Relaxed structures from a DFT study of these cases:
- a Si dangling bond (backed by two Si and one O) with B in place of the Si near the interface of HfO2/SiO2 on Si(001)
- a Si dangling bond (backed by two Si and one O) near the interface of HfO2/SiO2 on Si(001)

They can include metastable forms and reference structures, such as a clean host or a free molecule. Learned potentials proposed many of the starting structures, and made any amorphous part.

A periodic cell (BH3Hf33O130Si121, charge +2), relaxed in HSE06:
288
Lattice="10.8885 0 0 0 10.8885 0 1.0762 -0.3654 37.9438" pbc="T T T"
O 2.854 2.725 0.203
Si 4.034 3.845 0.301
O 8.316 8.119 0.261
Si 9.466 9.263 0.278
Si 1.589 1.73 0.431
Si 2.004 7.052 0.375
Si 7.199 6.972 0.511
Si 4.101 9.398 0.453
Si 7.508 1.799 0.582
Si 9.173 3.579 0.641
Si 2.819 0.057 1.65
Si 0.242 8.14 1.567
Si 8.481 0.019 1.73
Si 5.672 2.776 1.681
Si 3.023 5.462 1.73
Si 8.299 5.386 1.83
Si 5.63 8.195 1.769
Si 0.096 2.761 1.877
Si 4.266 1.38 3.008
Si 9.781 6.793 3.028
Si 1.521 9.53 3.026
Si 1.555 4.163 3.09
Si 4.332 6.803 3.146
Si 7.031 9.576 3.069
Si 9.774 1.295 3.215
Si 6.917 4.103 3.188
Si 5.625 0.028 4.415
Si 2.92 2.745 4.402
Si 2.907 8.19 4.413
Si 8.396 8.17 4.397
Si 8.343 2.707 4.469
Si 0.21 5.487 4.478
Si 0.245 10.837 4.52
Si 5.633 5.471 4.56
Si 1.594 1.377 5.813
Si 6.976 1.364 5.816
Si 4.239 4.088 5.829
Si 9.722 4.087 5.815
Si 7.045 6.842 5.833
Si 1.566 6.853 5.82
Si 4.28 9.541 5.795
Si 9.723 9.502 5.826
Si 2.937 0.022 7.186
Si 8.353 -0.005 7.155
Si 5.627 2.741 7.166
Si 11.09 2.716 7.177
Si 2.908 5.477 7.175
Si 8.38 5.459 7.198
Si 5.654 8.193 7.182
Si 11.083 8.171 7.2
Si 9.704 1.345 8.536
Si 4.305 1.384 8.542
Si 1.542 4.126 8.519
Si 6.982 4.091 8.536
Si 4.289 6.813 8.547
Si 1.557 9.547 8.541
Si 9.732 6.819 8.572
Si 7.025 9.545 8.552
Si 5.682 0.036 9.895
Si 11.032 -0.04 9.922
Si 8.33 2.716 9.886
Si 2.938 2.795 9.853
Si 5.66 5.467 9.933
Si 11.082 5.45 9.922
Si 2.923 8.188 9.893
Si 8.372 8.178 9.938
Si 1.576 1.39 11.112
Si 9.656 4.107 11.23
Si 4.343 9.536 11.206
Si 7.016 1.368 11.314
Si 4.298 4.085 11.299
Si 1.543 6.837 11.264
Si 7.034 6.812 11.315
Si 9.707 9.481 11.392
Si 2.958 0.073 12.427
Si 11.014 2.68 12.479
Si 2.968 5.585 12.632
Si 5.679 8.206 12.64
Si 8.329 -0.008 12.736
Si 5.657 2.733 12.686
Si 8.376 5.442 12.712
Si 11.107 8.098 12.765
Si 1.667 3.953 13.597
Si 1.669 9.619 13.798
Si 4.269 1.302 13.933
Si 9.783 1.347 13.995
Si 6.946 4.133 14.078
Si 4.264 6.967 14.07
Si 6.958 9.539 14.148
Si 9.751 6.697 14.232
Si 2.622 2.496 15.113
Si 0.553 0.183 15.216
Si 8.623 2.952 15.219
Si 3.302 8.806 15.246
Si 5.089 10.436 15.293
Si 5.799 5.796 15.365
Si 8.139 7.909 15.455
O 1.536 1.414 15.645
O 9.654 4.175 15.799
O 7.007 6.799 15.829
B 9.938 5.462 15.965
O 3.07 3.325 16.418
O 8.119 2.111 16.52
O 11.225 10.23 16.604
H 5.385 -0.015 16.684
O 5.017 5.457 16.745
O 2.544 8.655 16.712
O 8.866 8.185 16.921
O 10.069 5.838 17.417
Si 1.327 9.336 17.552
O 6.416 3.576 17.757
Si 7.752 2.7 17.987
Si 2.583 3.332 17.962
O 1.032 3.919 18.005
Si 5.26 4.653 18.123
Si 9.796 7.529 18.058
O 11.274 8.123 18.099
O 9.139 3.49 18.411
O 2.645 1.844 18.536
Si 10.463 4.413 18.524
O 3.787 4.182 18.649
O 1.946 10.204 18.747
O 7.302 1.567 18.997
O 5.943 5.536 19.276
O 9.096 7.545 19.507
Si 2.058 0.73 19.552
O 11.449 1.258 19.879
O 6.622 10.08 19.936
O 10.569 4.974 19.991
Si 7.484 0.545 20.236
O 9.096 0.31 20.287
Si 6.379 5.196 20.806
O 2.935 0.593 20.876
Si 10.328 1.051 21.005
O 7.829 4.557 21.057
Si 9.25 7.962 21.118
Hf 5.98 8.822 21.31
O 5.284 4.165 21.43
O 10.429 8.937 21.394
O 6.369 6.679 21.465
O 3.257 5.769 21.638
O 7.099 1.169 21.654
O 10.021 2.479 21.773
Hf 9.736 4.513 21.763
O 4.125 8.246 21.769
O 7.905 8.56 21.896
O 9.359 6.598 22.023
O 1.548 7.697 22.118
O 2.869 3.159 22.166
Si 3.894 4.389 22.193
O 10.871 0.27 22.313
Si 3.02 7.208 22.326
O 5.383 10.29 22.576
Hf 3.155 1.051 22.804
O 11.294 4.813 23.067
Hf 0.674 9.238 23.054
O 2.551 9.967 23.245
Hf 7.594 6.666 23.274
Hf 6.578 0.861 23.549
O 1.547 1.822 23.646
O 4.908 1.975 23.577
O 3.84 4.639 23.835
O 8.872 4.879 23.848
O 6.486 5.059 23.798
Hf 10.416 1.551 23.947
O 8.402 2.012 23.965
O 3.366 7.256 23.996
O 5.89 7.663 23.96
Hf 1.839 3.839 24.145
Hf 4.423 9.227 24.125
O 11.449 7.853 24.601
Hf 10.424 6.05 24.687
O 8.724 7.456 24.736
O 10.642 10.633 24.719
O 6.203 10.178 24.899
O 3.696 0.353 25.013
Hf 7.502 3.638 24.986
Hf 5.051 5.963 24.962
O 11.008 3.093 25.226
O 1.379 5.51 25.391
O 6.59 1.708 25.522
Hf 4.549 2.223 25.71
O 2.711 3.012 25.847
O 5.587 4.041 25.886
Hf 2.145 7.337 25.981
O 3.704 8.794 26.006
O 6.691 6.303 26.297
O 3.749 6.056 26.47
O 8.604 9.787 26.496
O 9.794 6.02 26.559
Hf 6.817 -0.233 26.768
O 1.456 0.794 26.837
Hf 8.304 7.603 26.757
O 1.276 9.137 26.843
Hf 10.522 10.447 26.776
O 7.988 3.782 26.876
Hf 3.01 10.488 26.898
O 9.928 1.482 27.018
Hf 0.934 2.73 27.146
O 4.693 0.896 27.314
O 6.518 8.83 27.557
Hf 6.513 4.941 27.872
O 1.927 6.909 28.029
O 9.978 7.951 27.989
O 7.261 1.162 28.174
O 10.387 3.939 28.177
O 2.253 3.795 28.29
Hf 8.872 2.522 28.366
O 4.919 3.679 28.416
Hf 3.372 5.488 28.466
O 8.032 6.198 28.508
Hf 9.964 5.883 28.724
O 5.216 6.407 28.819
O 2.77 9.735 28.848
O 10.623 10.345 28.851
Hf 0.832 8.532 28.959
Hf 5.599 1.902 29.201
O 0.922 1.891 29.34
O 7.302 3.498 29.391
Hf 5.773 8.345 29.389
O 5.401 10.498 29.625
O 3.732 1.528 29.883
O 11.063 6.962 30.091
O 9.268 1.89 30.247
Hf 2.356 2.993 30.191
O 2.894 5.125 30.348
O 7.377 8.226 30.38
Hf 3.605 10.383 30.508
Hf 10.894 0.506 30.57
O 9.551 4.662 30.754
O 4.416 8.504 30.887
O 0.915 9.38 30.865
O 5.862 2.514 31.236
Hf 7.935 3.267 31.39
O 1.945 0.874 31.594
O 1.076 3.711 31.656
Si 7.723 8.43 31.944
O 3.527 3.418 32.043
Si 10.596 4.517 31.968
O 7.083 4.938 32.102
Hf 11.171 7.89 32.136
O 9.185 7.872 32.193
O 9.89 0.117 32.265
O 2.414 7.238 32.253
O 7.477 9.976 32.321
Hf 2.533 5.214 32.449
Si 4.836 2.62 32.508
O 7.836 1.735 32.627
O 11.257 5.84 32.6
O 3.216 9.865 32.685
O 6.523 7.611 32.768
Si 8.424 0.272 32.922
O 4.248 1.146 32.875
O 4.744 5.978 32.948
Si 2.743 0.498 32.984
Hf 4.069 7.981 32.96
O 9.802 3.617 33.094
Si 6.392 5.963 33.106
O 5.427 3.319 33.858
O 11.19 8.717 33.941
O 1.929 0.801 34.311
O 2.449 5.232 34.412
O 8.281 0.091 34.547
O 7.192 5.859 34.527
Si 10.003 3.454 34.749
O 3.429 7.645 34.819
O 11.522 2.896 35.117
O 8.815 2.518 35.276
O 9.636 4.918 35.316
O 9.268 7.467 35.278
O 3.496 2.527 35.365
Si 5.118 2.792 35.383
Si 2.459 6.479 35.435
Si 10.762 8.14 35.374
O 6.219 1.583 35.525
Si 1.963 1.955 35.458
Si 8.488 6.067 35.493
Si 7.83 1.259 35.563
O 11.844 7.001 35.747
O 5.435 3.781 36.649
O 10.803 9.21 36.634
O 1.873 1.259 36.925
O 2.885 5.915 36.907
O 7.867 6.005 36.998
O 8.157 0.807 37.075
H 5.829 9.612 37.195
H 10.736 3.645 37.261
O 4.09 7.906 37.935
